Relaxed structures from a DFT study of an adatom of Sb on free-standing monolayer 1T-SnS2

They can include metastable forms and reference structures, such as a clean host or a free molecule. Learned potentials proposed many of the starting structures, and made any amorphous part.

A slab (S72SbSn36, charge -1), relaxed in r2SCAN+rVV10:
109
Lattice="21.931 0 0 -10.9655 18.9928 0 0 0 19" pbc="T T F"
S 1.937 1.087 7.125
S 10.989 16.769 7.125
S 16.397 1.039 7.237
S 5.501 1.056 7.244
S 19.935 1.151 7.193
S 3.701 4.244 7.23
S 14.589 4.236 7.243
S 18.263 4.27 7.24
S 9.137 13.66 7.226
S 12.799 13.699 7.243
S -7.282 16.864 7.21
S 9.143 1.047 7.264
S 12.762 1.053 7.258
S -0.029 4.231 7.296
S 7.316 4.224 7.262
S 10.958 4.217 7.26
S -1.811 7.396 7.276
S 1.818 7.39 7.281
S 5.487 7.39 7.273
S 9.129 7.388 7.266
S 12.79 7.39 7.26
S 16.433 7.41 7.259
S 7.306 10.54 7.271
S 10.963 10.54 7.259
S 14.627 10.548 7.263
S -3.654 10.555 7.272
S 0.006 10.55 7.278
S 3.65 10.551 7.281
S -5.459 13.703 7.257
S -1.824 13.712 7.273
S 1.829 13.708 7.277
S 5.472 13.719 7.278
S -3.633 16.865 7.257
S -0.005 16.876 7.271
S 3.652 16.86 7.273
S 7.287 16.899 7.294
Sn -10.939 18.974 8.435
Sn 1.909 3.181 8.644
Sn 9.163 15.742 8.643
Sn 18.204 0.054 8.706
Sn 5.503 3.154 8.723
Sn 9.137 3.16 8.734
Sn 12.778 3.164 8.724
Sn 16.411 3.185 8.7
Sn 20.019 3.197 8.709
Sn 3.655 6.338 8.743
Sn 7.31 6.329 8.737
Sn 10.961 6.331 8.732
Sn 14.612 6.341 8.724
Sn -3.67 6.354 8.733
Sn -5.487 9.504 8.733
Sn -1.828 9.496 8.742
Sn 1.825 9.494 8.746
Sn 5.482 9.494 8.744
Sn 9.137 9.494 8.735
Sn 12.795 9.496 8.734
Sn 10.982 12.646 8.72
Sn -7.304 12.663 8.726
Sn -3.654 12.66 8.737
Sn 0.001 12.658 8.743
Sn 3.653 12.661 8.744
Sn 7.302 12.653 8.738
Sn -9.12 15.828 8.68
Sn -5.479 15.822 8.716
Sn -1.828 15.822 8.736
Sn 1.825 15.824 8.741
Sn -7.304 18.974 8.68
Sn -3.655 18.983 8.727
Sn -0.011 18.988 8.733
Sn 3.626 18.99 8.73
Sn -0.005 6.332 8.762
Sn 5.477 15.828 8.758
S -9.113 17.921 10.121
S -0.106 2.141 10.232
S 3.682 2.087 10.165
S 7.31 2.116 10.2
S 10.961 2.11 10.199
S 14.583 2.125 10.187
S 18.2 2.151 10.202
S -1.848 5.304 10.21
S 1.832 5.276 10.199
S 5.49 5.264 10.196
S 9.131 5.278 10.2
S 12.787 5.277 10.19
S 16.413 5.297 10.188
S 0.005 8.443 10.219
S 3.656 8.439 10.214
S 7.315 8.436 10.206
S 10.958 8.443 10.199
S 14.616 8.442 10.199
S -3.675 8.454 10.207
S -5.481 11.605 10.203
S -1.832 11.607 10.21
S 1.833 11.602 10.213
S 5.483 11.604 10.212
S 9.149 11.603 10.193
S 12.784 11.601 10.198
S -7.324 14.776 10.178
S -3.654 14.768 10.199
S -0.005 14.772 10.209
S 3.655 14.763 10.217
S 7.311 14.764 10.197
S 10.995 14.757 10.165
S -5.496 17.942 10.178
S -1.827 17.932 10.203
S 1.806 17.943 10.206
S 5.446 17.938 10.206
S 9.057 18.013 10.23
Sb 20.876 0.609 11.875

A slab (S72SbSn36, charge -1, net moment 2 μB), relaxed in r2SCAN+rVV10:
109
Lattice="21.931 0 0 -10.9655 18.9928 0 0 0 19" pbc="T T F"
S 16.416 1.087 7.116
S 7.323 16.836 7.12
S 1.873 1.046 7.241
S 5.49 1.049 7.249
S 9.138 1.056 7.233
S 12.772 1.061 7.197
S 20.187 1.102 7.217
S 3.667 4.226 7.241
S 7.314 4.224 7.243
S 10.945 4.225 7.227
S 0.016 4.262 7.24
S 14.577 4.262 7.191
S 1.827 7.395 7.248
S 5.489 7.387 7.243
S 9.131 7.383 7.242
S 12.795 7.399 7.25
S -0.008 10.549 7.249
S 7.305 10.531 7.231
S 3.657 10.551 7.235
S -1.838 13.711 7.246
S 1.823 13.708 7.22
S 5.479 13.695 7.2
S 9.153 13.658 7.196
S -3.661 16.875 7.25
S -0.01 16.88 7.219
S 3.64 16.872 7.167
S 18.294 4.219 7.282
S -1.829 7.392 7.268
S 16.448 7.387 7.264
S 10.978 10.547 7.252
S -3.653 10.556 7.263
S 14.62 10.551 7.266
S -5.478 13.716 7.265
S 12.794 13.716 7.268
S -7.306 16.876 7.271
S 10.974 16.896 7.287
Sn 7.286 18.978 8.447
Sn 16.352 3.212 8.614
Sn 9.13 15.72 8.62
Sn 5.474 15.823 8.636
Sn 3.648 18.986 8.633
Sn 0.077 0.046 8.72
Sn 7.322 -0.002 8.714
Sn -1.748 3.208 8.718
Sn 1.862 3.184 8.708
Sn 5.495 3.166 8.717
Sn 9.135 3.164 8.707
Sn 12.766 3.164 8.682
Sn -3.653 6.34 8.75
Sn 3.662 6.341 8.717
Sn 7.312 6.331 8.715
Sn 10.961 6.333 8.712
Sn 0.014 6.357 8.731
Sn 14.613 6.352 8.718
Sn -5.48 9.5 8.734
Sn -1.826 9.501 8.729
Sn 1.833 9.506 8.714
Sn 5.481 9.493 8.709
Sn 9.138 9.491 8.714
Sn 12.795 9.496 8.731
Sn 7.297 12.638 8.687
Sn 10.98 12.643 8.723
Sn -7.304 12.661 8.736
Sn -3.652 12.663 8.727
Sn 0.001 12.664 8.707
Sn 3.653 12.664 8.688
Sn -5.477 15.825 8.732
Sn -1.824 15.826 8.707
Sn 1.829 15.827 8.67
Sn -7.28 18.991 8.733
Sn 0.001 18.989 8.685
Sn -9.128 15.824 8.755
S 14.611 2.099 10.126
S 3.671 14.786 10.136
S 7.295 14.769 10.131
S 1.848 17.944 10.134
S 5.521 17.959 10.072
S 3.683 2.115 10.188
S 7.328 2.114 10.184
S 10.968 2.105 10.162
S 18.354 2.092 10.197
S 0.072 2.152 10.213
S -1.803 5.314 10.211
S 1.845 5.297 10.187
S 5.497 5.283 10.184
S 9.137 5.273 10.178
S 12.797 5.268 10.167
S 16.423 5.267 10.179
S 7.308 8.44 10.18
S 10.966 8.441 10.189
S 14.614 8.436 10.201
S -3.653 8.451 10.209
S 0.012 8.457 10.196
S 3.667 8.454 10.184
S -5.472 11.611 10.204
S -1.822 11.613 10.191
S 1.843 11.624 10.174
S 5.479 11.61 10.165
S 9.134 11.611 10.171
S 12.786 11.601 10.203
S -7.299 14.768 10.213
S -3.646 14.772 10.192
S 0.019 14.782 10.164
S 10.946 14.753 10.184
S -9.092 17.939 10.214
S -5.462 17.939 10.197
S -1.803 17.941 10.173
S 9.162 18.015 10.2
Sb 19.303 0.596 11.884

A slab (S72SbSn36, charge -1, net moment 4 μB), relaxed in r2SCAN+rVV10:
109
Lattice="21.931 0 0 -10.9655 18.9928 0 0 0 19" pbc="T T F"
S 16.427 1.015 7.16
S 1.858 1.058 7.172
S 5.484 1.056 7.191
S 9.144 1.058 7.201
S 12.771 1.055 7.198
S 20.094 1.055 7.225
S 0.011 4.245 7.176
S 3.676 4.23 7.168
S 7.321 4.227 7.195
S 10.958 4.216 7.202
S 14.583 4.248 7.172
S 18.325 4.252 7.168
S -1.819 7.401 7.207
S 1.822 7.397 7.193
S 5.496 7.397 7.194
S 9.133 7.389 7.2
S 12.801 7.395 7.205
S 16.439 7.396 7.198
S -0.005 10.55 7.205
S 7.305 10.541 7.2
S 14.622 10.547 7.202
S -3.651 10.559 7.206
S 3.654 10.554 7.202
S 10.972 10.551 7.204
S -5.471 13.719 7.203
S -1.835 13.718 7.206
S 1.827 13.718 7.206
S 5.464 13.705 7.195
S 9.144 13.67 7.165
S 12.795 13.711 7.194
S -7.296 16.88 7.204
S -3.655 16.875 7.203
S -0.005 16.882 7.207
S 3.636 16.87 7.212
S 7.256 16.883 7.157
S 11.025 16.904 7.163
Sn -1.806 3.211 8.628
Sn 1.874 3.193 8.608
Sn 16.388 3.204 8.587
Sn 9.14 15.752 8.577
Sn -10.914 18.988 8.621
Sn 7.255 18.959 8.595
Sn 3.676 -0.002 8.664
Sn 7.316 0.001 8.668
Sn 10.96 -0.002 8.672
Sn 14.6 0 8.673
Sn 5.498 3.168 8.659
Sn 9.137 3.167 8.67
Sn 12.777 3.162 8.675
Sn -3.659 6.342 8.672
Sn 3.664 6.346 8.66
Sn 7.316 6.336 8.667
Sn 10.966 6.334 8.673
Sn 14.621 6.349 8.677
Sn 0.009 6.351 8.667
Sn -5.48 9.501 8.672
Sn -1.826 9.502 8.675
Sn 1.83 9.503 8.67
Sn 5.483 9.497 8.669
Sn 9.14 9.497 8.672
Sn 12.796 9.499 8.673
Sn -7.305 12.662 8.669
Sn -3.654 12.663 8.672
Sn -0.001 12.663 8.674
Sn 3.65 12.659 8.671
Sn 7.297 12.65 8.672
Sn 10.981 12.654 8.672
Sn -9.129 15.818 8.667
Sn -5.477 15.826 8.673
Sn -1.828 15.828 8.673
Sn 1.82 15.824 8.677
Sn 5.471 15.809 8.67
S 0.033 2.131 10.132
S 3.664 2.117 10.115
S 7.314 2.122 10.135
S 10.951 2.111 10.14
S 14.587 2.107 10.133
S -1.804 5.286 10.139
S 1.834 5.277 10.116
S 5.495 5.278 10.127
S 9.129 5.275 10.137
S 12.803 5.277 10.136
S 16.437 5.314 10.138
S 0.007 8.444 10.142
S 3.663 8.449 10.137
S 7.31 8.438 10.136
S 10.97 8.45 10.142
S 14.616 8.448 10.142
S -3.648 8.453 10.143
S -5.472 11.609 10.142
S -1.832 11.606 10.143
S 1.835 11.606 10.143
S 5.472 11.593 10.14
S 9.147 11.608 10.134
S 12.793 11.598 10.14
S 11 14.746 10.132
S -7.3 14.778 10.139
S -3.654 14.772 10.142
S -0.002 14.777 10.145
S 3.648 14.764 10.143
S 7.286 14.752 10.129
S -9.114 17.944 10.133
S -5.481 17.941 10.14
S -1.822 17.939 10.142
S 1.813 17.934 10.145
S 5.485 17.933 10.137
S 18.32 2.094 10.217
S 9.143 17.981 10.218
Sb 19.914 0.935 11.843

A slab (S72SbSn36, charge -1), relaxed in HSE06:
109
Lattice="21.9573 0 0 -10.9787 19.0156 0 0 0 19" pbc="T T F"
S 2.052 1.145 7.142
S 11.014 16.668 7.143
S 19.815 1.237 7.223
S -7.258 16.868 7.25
S 5.545 1.06 7.325
S 3.709 4.27 7.332
S -5.452 13.706 7.334
S 9.136 13.67 7.333
S 12.834 13.685 7.327
S -3.616 16.885 7.333
S 9.165 1.059 7.37
S 12.773 1.063 7.386
S 16.367 1.054 7.36
S -0.024 4.23 7.391
S 7.334 4.237 7.374
S 10.972 4.233 7.393
S 14.603 4.248 7.388
S 18.25 4.316 7.361
S -1.822 7.412 7.389
S 1.824 7.403 7.394
S 5.493 7.407 7.394
S 9.144 7.399 7.394
S 12.8 7.4 7.395
S 16.446 7.424 7.389
S 10.978 10.547 7.376
S -3.65 10.559 7.379
S 0.011 10.565 7.394
S 3.66 10.564 7.402
S 7.311 10.555 7.395
S 14.645 10.55 7.373
S -1.807 13.72 7.371
S 1.835 13.724 7.392
S 5.481 13.735 7.393
S 0.01 16.898 7.377
S 3.649 16.888 7.386
S 7.305 16.923 7.39
Sn -10.95 18.999 8.393
Sn 1.909 3.153 8.705
Sn -9.116 15.849 8.713
Sn 9.204 15.787 8.705
Sn -7.304 18.987 8.711
Sn 14.601 0.004 8.841
Sn 18.223 0.076 8.777
Sn 5.506 3.155 8.801
Sn 9.145 3.166 8.837
Sn 16.426 3.194 8.824
Sn 20.026 3.196 8.778
Sn -0.007 6.329 8.848
Sn 3.658 6.34 8.838
Sn 7.315 6.339 8.842
Sn 10.971 6.344 8.849
Sn 18.277 6.37 8.843
Sn -5.492 9.519 8.835
Sn -1.825 9.505 8.839
Sn 1.83 9.503 8.849
Sn 9.148 9.513 8.843
Sn 12.81 9.514 8.839
Sn -7.305 12.676 8.797
Sn -3.65 12.675 8.812
Sn 0.008 12.673 8.839
Sn 3.664 12.681 8.848
Sn 7.318 12.679 8.838
Sn 11.001 12.671 8.803
Sn -5.476 15.84 8.757
Sn -1.822 15.84 8.81
Sn 1.835 15.844 8.836
Sn 5.494 15.858 8.846
Sn -3.65 19.005 8.794
Sn -0.01 19.014 8.832
Sn 12.789 3.172 8.85
Sn 14.627 6.355 8.852
Sn 5.49 9.508 8.852
S -9.057 17.908 10.144
S 3.682 2.082 10.211
S -7.311 14.788 10.206
S -3.658 14.79 10.247
S 11.017 14.788 10.212
S -5.482 17.955 10.205
S 7.319 2.111 10.268
S 10.96 2.113 10.294
S 14.591 2.13 10.295
S -0.114 2.227 10.305
S 18.219 2.159 10.291
S -1.861 5.317 10.276
S 1.838 5.255 10.255
S 5.494 5.266 10.275
S 9.14 5.284 10.292
S 12.79 5.293 10.298
S 16.43 5.315 10.297
S 0.004 8.448 10.299
S 3.663 8.446 10.299
S -3.673 8.474 10.294
S 7.321 8.451 10.298
S 10.973 8.459 10.293
S 14.629 8.468 10.297
S -5.484 11.629 10.27
S -1.829 11.623 10.283
S 1.835 11.619 10.298
S 5.496 11.622 10.299
S 9.166 11.626 10.275
S 12.81 11.623 10.27
S -0.001 14.79 10.282
S 3.665 14.789 10.297
S 7.347 14.798 10.254
S -1.833 17.952 10.267
S 1.804 17.961 10.292
S 5.443 17.969 10.274
S 8.991 18.002 10.305
Sb 20.943 0.586 11.858

A slab (S72SbSn36, charge -2, net moment 1 μB), relaxed in r2SCAN+rVV10:
109
Lattice="21.931 0 0 -10.9655 18.9928 0 0 0 19" pbc="T T F"
S 16.351 1.098 7.117
S 7.3 16.778 7.117
S 12.773 1.06 7.233
S 20.276 1.154 7.195
S 14.588 4.257 7.237
S 1.81 13.705 7.243
S 5.477 13.696 7.232
S 9.153 13.67 7.237
S -0.018 16.873 7.243
S 3.626 16.866 7.19
S 1.893 1.053 7.26
S 5.506 1.055 7.274
S 9.137 1.058 7.263
S 3.683 4.237 7.264
S 7.325 4.228 7.273
S 10.953 4.228 7.265
S 18.307 4.233 7.305
S 0.032 4.278 7.259
S -1.833 7.4 7.294
S 1.84 7.405 7.273
S 5.496 7.395 7.273
S 9.142 7.387 7.277
S 12.801 7.401 7.29
S 16.455 7.39 7.299
S -0.008 10.549 7.276
S 3.658 10.549 7.263
S 7.31 10.538 7.264
S -3.654 10.556 7.295
S 10.984 10.551 7.289
S 14.621 10.552 7.302
S -5.479 13.716 7.296
S -1.841 13.709 7.273
S 12.801 13.72 7.299
S -7.3 16.871 7.295
S -3.662 16.878 7.277
S 10.991 16.903 7.305
Sn 7.292 18.982 8.431
Sn 7.325 0.001 8.743
Sn 0.076 0.06 8.724
Sn -1.737 3.201 8.724
Sn 1.871 3.19 8.726
Sn 5.503 3.17 8.745
Sn 9.143 3.165 8.74
Sn 12.778 3.16 8.723
Sn 16.373 3.183 8.655
Sn 3.669 6.346 8.745
Sn 7.32 6.337 8.747
Sn 10.971 6.334 8.75
Sn 1.836 9.508 8.742
Sn 5.485 9.501 8.74
Sn 9.144 9.499 8.749
Sn 0.002 12.664 8.733
Sn 3.653 12.668 8.715
Sn 7.298 12.651 8.722
Sn -1.824 15.828 8.733
Sn 1.828 15.827 8.696
Sn 5.47 15.835 8.666
Sn 9.115 15.753 8.654
Sn 0.005 18.988 8.716
Sn 3.655 18.979 8.667
Sn 3.688 0.003 8.756
Sn -3.646 6.333 8.782
Sn 14.625 6.342 8.76
Sn 0.019 6.358 8.755
Sn -5.477 9.498 8.77
Sn -1.824 9.499 8.759
Sn 12.798 9.499 8.768
Sn -7.306 12.666 8.77
Sn -3.653 12.663 8.758
Sn 10.977 12.66 8.759
Sn -9.132 15.834 8.782
Sn -5.478 15.829 8.76
S 5.461 17.926 10.116
S 3.693 2.129 10.213
S 7.333 2.117 10.214
S 10.966 2.112 10.199
S 14.601 2.088 10.166
S 18.375 2.141 10.245
S 0.086 2.16 10.224
S -1.793 5.312 10.233
S 1.863 5.3 10.213
S 5.504 5.289 10.213
S 9.144 5.276 10.213
S 12.797 5.269 10.209
S 16.439 5.271 10.218
S 7.312 8.446 10.213
S 10.971 8.444 10.226
S 14.617 8.437 10.238
S -3.645 8.451 10.242
S 0.02 8.459 10.224
S 3.672 8.456 10.214
S -5.472 11.614 10.238
S -1.819 11.613 10.22
S 1.838 11.621 10.202
S 5.485 11.607 10.198
S 9.133 11.615 10.208
S 12.788 11.606 10.237
S -7.297 14.775 10.242
S -3.646 14.776 10.22
S 0.014 14.78 10.191
S 3.665 14.781 10.163
S 7.282 14.766 10.165
S 10.956 14.766 10.217
S -9.09 17.95 10.233
S -5.456 17.946 10.225
S -1.81 17.94 10.203
S 1.841 17.942 10.163
S 9.217 18.006 10.245
Sb 19.29 0.584 11.883

A slab (S72SbSn36, charge -2, net moment 1 μB), relaxed in r2SCAN+rVV10:
109
Lattice="21.931 0 0 -10.9655 18.9928 0 0 0 19" pbc="T T F"
S 9.12 1.055 7.608
S 12.796 1.06 7.608
S 7.294 4.223 7.624
S 10.967 4.235 7.613
S 14.618 4.221 7.629
S -1.838 7.383 7.628
S 1.826 7.387 7.623
S 5.472 7.381 7.611
S 9.142 7.392 7.618
S 12.782 7.386 7.623
S 16.447 7.387 7.621
S -3.671 10.557 7.603
S -0.004 10.566 7.595
S 3.641 10.555 7.591
S 7.315 10.564 7.618
S 10.955 10.566 7.643
S 14.614 10.567 7.629
S -5.502 13.718 7.639
S -1.831 13.719 7.598
S 1.807 13.709 7.59
S 5.482 13.719 7.625
S -3.665 16.893 7.628
S -0.017 16.884 7.589
S 3.654 16.889 7.621
S 16.436 1.039 7.673
S 1.918 1.108 7.676
S 5.478 1.054 7.679
S 20.001 1.119 7.684
S -0.021 4.217 7.718
S 3.653 4.237 7.673
S 18.289 4.233 7.68
S 9.118 13.71 7.686
S 12.794 13.73 7.699
S 10.972 16.772 7.684
S -7.342 16.889 7.729
S 7.294 16.888 7.717
Sn -0.003 0.002 8.633
Sn 7.34 0.001 9.102
Sn 10.959 0 9.069
Sn 5.497 3.182 9.133
Sn 9.138 3.174 9.088
Sn 12.785 3.172 9.09
Sn 16.429 3.175 9.135
Sn 7.312 6.338 9.091
Sn 10.961 6.335 9.087
Sn 14.612 6.335 9.098
Sn -3.672 6.366 9.107
Sn -0.004 6.369 9.13
Sn 3.665 6.37 9.1
Sn -5.486 9.502 9.086
Sn -1.834 9.51 9.074
Sn 1.822 9.51 9.068
Sn 5.474 9.502 9.075
Sn 9.133 9.495 9.101
Sn 12.786 9.495 9.107
Sn -7.297 12.64 9.122
Sn 7.278 12.635 9.109
Sn -3.656 12.662 9.079
Sn -0.008 12.665 9.059
Sn 3.637 12.658 9.068
Sn -5.464 15.819 9.141
Sn -1.828 15.828 9.07
Sn 1.809 15.824 9.065
Sn 5.442 15.809 9.126
Sn 3.612 18.989 9.096
Sn -1.859 3.251 9.229
Sn 1.857 3.256 9.222
Sn 10.957 12.647 9.155
Sn -9.091 15.77 9.246
Sn 9.069 15.759 9.228
Sn -7.231 18.985 9.231
Sn 7.213 18.976 9.225
S -1.819 11.622 10.542
S 1.806 11.615 10.536
S -0.013 14.761 10.536
S 1.799 17.941 10.549
S 7.327 2.111 10.576
S 10.966 2.111 10.55
S 14.583 2.1 10.576
S 5.486 5.304 10.576
S 9.148 5.29 10.557
S 12.774 5.282 10.56
S 16.439 5.305 10.583
S -1.883 5.382 10.626
S 1.881 5.397 10.624
S 7.308 8.444 10.558
S 10.954 8.425 10.568
S 14.623 8.443 10.566
S -3.671 8.464 10.561
S 0.003 8.485 10.566
S 3.653 8.465 10.553
S -5.473 11.591 10.567
S 5.46 11.594 10.556
S 9.106 11.587 10.591
S 12.805 11.594 10.598
S -7.261 14.681 10.641
S 7.217 14.672 10.627
S -3.619 14.76 10.572
S 3.616 14.754 10.562
S -5.367 17.947 10.631
S -1.81 17.937 10.551
S 5.348 17.924 10.62
S 3.688 2.131 10.656
S 18.266 2.123 10.66
S 10.968 14.756 10.673
S -0.004 2.567 10.896
S -8.765 17.73 10.887
S 8.721 17.71 10.925
Sb 21.856 0.004 11.411

A slab (S72SbSn36, charge +2, net moment 1 μB), relaxed in HSE06:
109
Lattice="21.9573 0 0 -10.9787 19.0156 0 0 0 19" pbc="T T F"
S 2.007 1.159 7.29
S 19.95 1.158 7.286
S 10.978 16.696 7.294
S 5.563 1.086 7.416
S 16.393 1.083 7.41
S 14.598 4.25 7.446
S 3.721 4.278 7.42
S 18.237 4.277 7.41
S 9.135 13.654 7.427
S 12.819 13.655 7.423
S 9.165 1.056 7.481
S 12.79 1.055 7.479
S 0.001 4.164 7.515
S 10.977 4.232 7.473
S 7.357 4.251 7.454
S -1.818 7.392 7.505
S 1.821 7.392 7.511
S 5.497 7.414 7.493
S 9.15 7.396 7.482
S 12.803 7.396 7.476
S 16.459 7.413 7.481
S 10.976 10.521 7.461
S -3.655 10.568 7.516
S 0.002 10.566 7.531
S 3.657 10.567 7.526
S 7.309 10.55 7.497
S 14.646 10.551 7.487
S -5.49 13.745 7.508
S -1.829 13.733 7.528
S 1.83 13.732 7.532
S 5.489 13.743 7.515
S -7.375 16.934 7.519
S -3.67 16.896 7.505
S 0 16.897 7.514
S 3.67 16.894 7.506
S 7.374 16.931 7.519
Sn -0.001 0 8.325
Sn 3.766 0.078 8.823
Sn 18.191 0.078 8.819
Sn 1.95 3.223 8.824
Sn 20.006 3.223 8.817
Sn 9.163 15.716 8.831
Sn 12.794 15.716 8.828
Sn 7.359 0.003 8.929
Sn 10.978 0 8.948
Sn 14.598 0.003 8.926
Sn 5.559 3.21 8.882
Sn 9.168 3.176 8.93
Sn 12.788 3.176 8.925
Sn 16.397 3.21 8.872
Sn 10.978 6.339 8.937
Sn 3.681 6.372 8.938
Sn 7.334 6.352 8.938
Sn 14.622 6.352 8.927
Sn 18.275 6.372 8.926
Sn 9.144 9.488 8.942
Sn 12.812 9.488 8.936
Sn 7.301 12.642 8.944
Sn 10.978 12.596 8.891
Sn 14.655 12.642 8.936
Sn -0.001 6.359 8.968
Sn -5.49 9.509 8.952
Sn -1.829 9.516 8.972
Sn 1.828 9.516 8.978
Sn 5.489 9.508 8.965
Sn -3.652 12.675 8.972
Sn 0 12.678 8.99
Sn 3.652 12.675 8.98
Sn -5.472 15.837 8.968
Sn -1.824 15.842 8.97
Sn 1.823 15.842 8.972
Sn 5.472 15.837 8.971
S 3.664 2.116 10.31
S 18.291 2.117 10.302
S 10.979 14.786 10.317
S -0.002 2.074 10.364
S 7.314 2.121 10.368
S 10.979 2.116 10.392
S 14.644 2.123 10.362
S -1.844 5.235 10.357
S 1.839 5.235 10.363
S 5.493 5.271 10.374
S 9.149 5.28 10.387
S 12.81 5.28 10.382
S 16.463 5.272 10.363
S -3.662 8.442 10.408
S -0.002 8.439 10.429
S 3.659 8.443 10.419
S 7.322 8.448 10.407
S 14.637 8.448 10.396
S 10.98 8.45 10.391
S -5.496 11.623 10.412
S -1.835 11.619 10.434
S 1.832 11.619 10.439
S 5.495 11.625 10.422
S 9.16 11.622 10.381
S 12.799 11.621 10.376
S -7.365 14.804 10.364
S -3.67 14.797 10.427
S -0.001 14.796 10.433
S 3.668 14.799 10.431
S 7.364 14.806 10.369
S -9.184 17.981 10.367
S -5.523 17.994 10.36
S -1.836 17.965 10.407
S 1.835 17.966 10.407
S 5.523 17.996 10.359
S 9.184 17.983 10.365
Sb 0 0.003 11.714

A slab (S72SbSn36, charge +2, net moment 1 μB), relaxed in HSE06:
109
Lattice="21.9573 0 0 -10.9787 19.0156 0 0 0 19" pbc="T T F"
S 3.765 4.29 7.042
S 9.145 13.612 7.044
S 7.357 4.228 7.143
S 5.508 7.41 7.147
S 7.315 10.541 7.147
S 10.995 10.53 7.142
S 1.788 1.085 7.183
S 5.487 1.059 7.154
S 9.154 1.053 7.179
S 12.814 1.052 7.204
S 16.474 1.059 7.245
S 10.991 4.221 7.177
S 14.632 4.229 7.192
S 18.299 4.218 7.246
S -1.824 7.37 7.226
S 1.819 7.384 7.187
S 9.165 7.385 7.154
S 12.819 7.386 7.176
S 16.475 7.391 7.203
S -3.654 10.559 7.198
S -0.004 10.559 7.199
S 3.659 10.564 7.181
S 14.643 10.561 7.178
S -5.493 13.739 7.183
S -1.83 13.733 7.196
S 1.832 13.739 7.199
S 5.493 13.748 7.187
S 12.805 13.735 7.154
S -7.343 16.916 7.173
S -3.666 16.903 7.183
S 0.007 16.901 7.199
S 3.684 16.91 7.226
S 10.933 16.923 7.185
S 20.103 1.071 7.331
S -0.03 4.153 7.283
S 7.367 16.963 7.283
Sn 2.024 3.286 8.422
Sn 9.145 15.621 8.43
Sn 3.688 0.001 8.613
Sn 5.557 3.178 8.579
Sn 9.167 3.168 8.625
Sn 12.79 3.171 8.648
Sn 7.342 6.343 8.604
Sn 10.985 6.335 8.628
Sn 3.697 6.39 8.598
Sn 14.627 6.353 8.648
Sn -5.489 9.517 8.644
Sn 1.83 9.519 8.638
Sn 5.495 9.505 8.619
Sn 9.157 9.486 8.603
Sn 12.818 9.493 8.624
Sn 7.294 12.619 8.597
Sn 11.004 12.614 8.578
Sn -7.308 12.668 8.622
Sn -3.656 12.678 8.645
Sn 3.649 12.671 8.638
Sn -9.135 15.821 8.614
Sn -5.481 15.841 8.632
Sn -1.829 15.842 8.645
Sn -10.956 19.002 8.607
Sn -3.646 19.01 8.623
Sn -0.008 19.01 8.645
Sn 14.603 -0.001 8.679
Sn 18.218 0.047 8.745
Sn 16.403 3.207 8.663
Sn 20.047 3.214 8.748
Sn -3.676 6.369 8.679
Sn 0.008 6.363 8.68
Sn -1.828 9.518 8.659
Sn -0.003 12.679 8.651
Sn 1.822 15.84 8.659
Sn 5.472 15.827 8.68
S 3.624 2.153 10.003
S 1.873 5.234 10.035
S 5.49 5.274 10.034
S 9.156 11.623 10.034
S 7.381 14.775 10.037
S 10.928 14.799 10.006
S 7.309 2.113 10.069
S 10.968 2.109 10.096
S 14.618 2.117 10.119
S 9.146 5.281 10.071
S 12.805 5.284 10.093
S 16.454 5.297 10.119
S 3.669 8.449 10.08
S 7.326 8.448 10.062
S -3.659 8.466 10.116
S 0.016 8.454 10.115
S 10.978 8.454 10.071
S 14.636 8.462 10.095
S -5.495 11.631 10.092
S -1.829 11.624 10.105
S 1.834 11.618 10.098
S 5.496 11.614 10.08
S 12.804 11.629 10.068
S -7.338 14.799 10.077
S -3.67 14.795 10.094
S -0.003 14.787 10.106
S 3.665 14.774 10.115
S -9.178 17.977 10.064
S -5.507 17.971 10.077
S -1.842 17.958 10.093
S 1.817 17.95 10.117
S 18.231 2.15 10.199
S -1.824 5.304 10.155
S 5.473 17.944 10.154
S -0.093 2.057 10.28
S 9.15 18.064 10.276
Sb 20.658 0.747 11.958
